Relaxed structures: I41/a BaWO4(101) on P21/c TaON(100)

2 cells of BaWO4(101) on 3 of TaON(100), with [1-1-1] along [011]; the film is strained by +4.3% and −3.0% in the plane and −0.3% along its normal. The learned potential PET-MAD placed the film on the substrate, for up to three pairs of terminations. DFT then relaxed up to 6 Å on each side of the interface, with the rest of the substrate held and the rest of the film rigid, and the same atoms of each slab alone.

The interface (16 Ba, 48 N, 112 O, 48 Ta and 16 W atoms), relaxed in r2SCAN+rVV10:
240
Lattice="5.0313 5.1739 0 -10.0627 5.1739 0 0 0 53.76" pbc="T T F"
O -3.683 2.797 6.806
O 1.349 2.797 6.806
O -8.894 5.383 6.807
O -3.862 5.383 6.807
O 1.169 5.383 6.807
O -3.683 7.971 6.806
Ta -7.905 6.575 7.949
Ta -2.874 6.575 7.949
Ta 2.157 6.575 7.949
Ta -4.674 3.987 7.952
Ta 0.358 3.987 7.952
Ta -4.674 9.161 7.952
N -1.252 2.757 8.542
N -6.296 5.346 8.54
N -1.265 5.346 8.54
N 3.767 5.346 8.54
N -6.283 7.931 8.542
N -1.252 7.931 8.542
N -3.812 2.645 9.295
N 1.22 2.645 9.295
N -8.768 5.233 9.294
N -3.737 5.233 9.294
N 1.295 5.233 9.294
N -3.812 7.819 9.295
Ta -0.277 1.399 9.909
Ta -7.27 3.986 9.907
Ta -2.238 3.986 9.907
Ta 2.793 3.986 9.907
Ta -5.309 6.573 9.909
Ta -0.277 6.573 9.909
O -1.636 2.288 11.034
O -5.911 4.876 11.034
O -0.88 4.875 11.034
O 4.152 4.875 11.034
O -6.667 7.462 11.034
O -1.636 7.462 11.034
O 0.857 1.373 11.687
O -3.372 3.96 11.686
O 1.659 3.96 11.686
O -4.174 6.547 11.687
O 0.858 6.547 11.687
O -3.372 9.134 11.686
Ta -2.74 2.242 12.791
Ta -4.807 4.829 12.791
Ta 0.225 4.829 12.791
Ta -7.772 7.416 12.791
Ta -2.74 7.416 12.791
Ta -4.807 10.003 12.791
N -1.29 0.995 13.522
N -6.257 3.582 13.522
N -1.226 3.582 13.522
N -6.321 6.169 13.522
N -1.29 6.169 13.522
N -6.257 8.756 13.522
N -3.805 3.473 14.082
N 1.226 3.473 14.082
N -8.773 6.06 14.082
N -3.742 6.06 14.082
N 1.29 6.06 14.082
N -3.805 8.647 14.082
Ta -0.225 2.226 14.813
Ta -7.322 4.813 14.813
Ta -2.291 4.813 14.813
Ta 2.74 4.813 14.813
Ta -5.256 7.4 14.813
Ta -0.225 7.4 14.813
O -0.864 0.496 15.937
O -1.652 3.083 15.937
O -5.895 5.67 15.937
O -0.864 5.67 15.937
O -6.683 8.257 15.937
O -1.652 8.257 15.937
O -4.168 2.208 16.555
O 0.864 2.208 16.555
O -8.411 4.795 16.555
O -3.379 4.795 16.555
O 1.652 4.795 16.555
O -4.168 7.382 16.555
Ta 0.225 0.478 17.679
Ta -2.74 3.065 17.679
Ta 2.291 3.065 17.679
Ta -4.807 5.652 17.679
Ta 0.225 5.652 17.679
Ta -2.74 8.239 17.679
N -1.29 1.818 18.41
N -6.257 4.405 18.41
N -1.226 4.405 18.41
N 3.805 4.405 18.41
N -6.321 6.992 18.41
N -1.29 6.992 18.41
N 1.29 1.709 18.97
N -3.805 4.296 18.97
N 1.226 4.296 18.97
N -3.742 6.883 18.97
N 1.29 6.883 18.97
N -3.805 9.47 18.97
Ta -5.256 3.049 19.701
Ta -0.225 3.049 19.701
Ta -7.322 5.636 19.701
Ta -2.291 5.636 19.701
Ta 2.74 5.636 19.701
Ta -5.256 8.223 19.701
O -0.83 1.301 20.797
O -6.669 3.909 20.839
O -1.67 3.901 20.807
O 3.368 3.911 20.799
O -5.88 6.496 20.813
O -0.871 6.514 20.828
O 0.875 3.025 21.434
O 1.643 5.624 21.444
O -4.167 3.021 21.471
O -8.38 5.611 21.47
O -3.404 5.594 21.455
O -4.128 8.206 21.461
Ta 0.274 1.29 22.54
Ta 2.265 3.903 22.534
Ta -2.805 3.897 22.591
Ta -4.761 6.474 22.582
Ta 0.265 6.504 22.591
Ta -2.724 9.054 22.616
N -1.294 2.629 23.143
N -1.23 5.235 23.148
N -6.318 7.831 23.139
N 3.807 5.241 23.168
N -6.204 5.222 23.279
N -1.23 7.834 23.342
N 1.281 2.559 23.886
N -8.823 5.137 23.936
N 1.271 5.148 23.915
N -3.754 7.723 23.927
N -3.734 2.538 23.979
N -3.765 5.139 23.974
Ta -0.304 3.929 24.408
Ta -2.12 1.357 24.528
Ta -7.207 6.53 24.486
Ta -5.392 9.098 24.498
Ta -2.185 6.488 24.559
Ta -5.324 3.919 24.815
O -1.028 2.52 25.632
O -6.169 7.654 25.619
O -6.58 5.117 25.734
O -1.178 5.104 25.657
O 3.697 5.09 25.653
O -1.506 7.705 25.839
O -4.313 3.83 26.563
Ba -7.797 4.086 27.82
O 2.438 3.528 27.957
Ba -0.164 4.108 27.969
O -4.815 7.843 28.132
W -3.845 3.021 28.202
O 0.36 6.646 28.198
O -2.157 2.577 28.322
O -2.583 5.5 28.529
O 0.117 0.386 28.686
W -6.398 7.861 28.912
O -6.863 6.143 29.158
O -4.324 3.741 29.741
O -1.948 7.937 29.911
O 0.741 2.763 30.08
W -2.392 6.226 30.125
W 0.162 1.092 30.291
O -6.257 8.62 30.543
O -1.121 5.246 30.961
O -1.458 1.228 31.063
O -3.881 6.232 31.105
O -8.782 5.3 31.307
Ba -6.085 4.803 31.431
Ba 1.591 4.771 31.489
Ba -2.117 3.225 32.726
Ba -4.633 8.399 32.726
O 0.648 2.655 32.921
O -1.867 7.828 32.921
O -6.736 6.826 33.225
O 0.811 6.826 33.225
O -4.471 4.585 33.694
O 3.076 4.585 33.694
W -8.334 6.917 34.006
W -0.787 6.917 34.006
O -8.905 5.245 34.286
O -1.358 5.245 34.286
O -1.312 1.885 35.013
O -3.828 7.058 35.013
W -4.391 5.384 35.291
W 3.156 5.384 35.291
O 1.807 2.543 35.603
O -0.708 7.717 35.603
O -5.989 5.473 36.074
O 1.558 5.473 36.074
O -3.31 4.476 36.377
O 4.237 4.476 36.377
Ba -0.549 3.903 36.571
Ba -3.064 9.077 36.571
Ba -4.208 2.365 37.832
Ba -6.724 7.538 37.832
O -1.443 1.794 38.027
O -3.959 6.968 38.027
O -8.827 5.965 38.331
O -1.28 5.965 38.331
O -6.563 3.725 38.8
O 0.984 3.725 38.8
W -0.363 0.883 39.112
W -2.879 6.057 39.112
O -3.449 4.385 39.392
O 4.098 4.385 39.392
O -5.919 6.198 40.119
O 1.628 6.198 40.119
W -6.483 4.524 40.397
W 1.064 4.524 40.397
O -0.284 1.683 40.709
O -2.8 6.857 40.709
O -8.081 4.613 41.18
O -0.534 4.613 41.18
O -5.401 3.615 41.483
O 2.146 3.615 41.483
Ba -2.64 3.043 41.677
Ba -5.156 8.217 41.677
Ba 1.22 1.469 42.94
Ba -1.295 6.643 42.94
O -6.093 6.146 43.168
O 1.454 6.146 43.168
O -3.361 5.068 43.445
O 4.186 5.068 43.445
O -1.054 2.79 44.009
O -3.57 7.964 44.009
W -4.98 5.186 44.19
W 2.567 5.186 44.19
O -5.508 3.49 44.428
O 2.039 3.49 44.428
O -8.101 5.341 45.313
O -0.554 5.341 45.313
W -0.98 3.616 45.604
W -3.496 8.79 45.604
O -4.99 5.883 45.808
O 2.557 5.883 45.808
O -2.555 3.611 46.416
O -5.07 8.785 46.416
Ba -7.212 7.411 46.56
Ba 0.335 7.411 46.56
O 0.249 2.918 46.673
O -2.267 8.092 46.673

The strained slab of I41/a BaWO4(101) alone (16 Ba, 64 O and 16 W atoms), relaxed in r2SCAN+rVV10:
96
Lattice="5.0313 5.1739 0 -10.0627 5.1739 0 0 0 32" pbc="T T F"
O 2.717 3.349 6.53
O -4.831 3.35 6.53
Ba -7.434 4.028 6.659
Ba 0.113 4.026 6.659
O -2.032 2.656 6.789
O -4.548 7.831 6.789
O -9.654 5.567 7.392
O -2.107 5.565 7.392
W -3.606 2.649 7.604
W -6.121 7.823 7.604
O -6.545 6.102 7.903
O 1.001 6.101 7.902
O 0.945 2.78 8.781
O -1.571 7.954 8.78
W 0.411 1.085 9.013
W -2.105 6.259 9.013
O -3.519 3.481 9.192
O -6.034 8.656 9.192
O -1.216 1.204 9.745
O -3.732 6.378 9.745
O -8.539 5.297 10.038
O -0.992 5.297 10.039
Ba -5.793 4.804 10.27
Ba 1.754 4.805 10.27
Ba -1.933 3.225 11.523
Ba -4.449 8.399 11.523
O 0.832 2.655 11.717
O -1.683 7.829 11.717
O -6.551 6.826 12.022
O 0.995 6.826 12.022
O -4.287 4.585 12.491
O 3.26 4.585 12.491
W -8.15 6.918 12.803
W -0.603 6.918 12.803
O -8.72 5.246 13.082
O -1.173 5.246 13.082
O -1.128 1.885 13.81
O -3.644 7.059 13.81
W -4.207 5.384 14.088
W 3.34 5.384 14.088
O 1.992 2.544 14.399
O -0.524 7.718 14.399
O -5.805 5.473 14.87
O 1.742 5.473 14.87
O -3.126 4.476 15.174
O -5.641 9.65 15.174
Ba -0.364 3.904 15.367
Ba -2.88 9.078 15.367
Ba -4.024 2.365 16.629
Ba -6.54 7.539 16.629
O -1.259 1.795 16.823
O -3.775 6.969 16.823
O -8.643 5.966 17.128
O -1.096 5.966 17.128
O -6.378 3.725 17.597
O 1.169 3.725 17.597
W -0.179 0.883 17.909
W -2.694 6.057 17.909
O -3.265 4.386 18.189
O -5.781 9.559 18.189
O -5.735 6.199 18.916
O 1.812 6.199 18.916
W -6.299 4.524 19.194
W 1.248 4.524 19.194
O -0.1 1.683 19.505
O -2.615 6.857 19.505
O -7.897 4.613 19.977
O -0.35 4.613 19.977
O -5.217 3.616 20.28
O 2.33 3.616 20.28
Ba -2.456 3.043 20.473
Ba -4.971 8.217 20.473
Ba 1.405 1.469 21.737
Ba -1.111 6.643 21.737
O -5.909 6.146 21.964
O 1.638 6.146 21.964
O -3.177 5.068 22.242
O 4.37 5.068 22.242
O -0.87 2.79 22.806
O -3.385 7.964 22.806
W -4.796 5.186 22.987
W 2.751 5.186 22.987
O -5.324 3.491 23.224
O 2.223 3.491 23.224
O -7.917 5.342 24.11
O -0.37 5.341 24.11
W -0.796 3.617 24.401
W -3.312 8.791 24.401
O -4.806 5.883 24.605
O 2.741 5.883 24.605
O -2.371 3.612 25.212
O -4.886 8.785 25.212
Ba -7.028 7.411 25.357
Ba 0.519 7.411 25.357
O 0.433 2.919 25.469
O -2.083 8.093 25.469
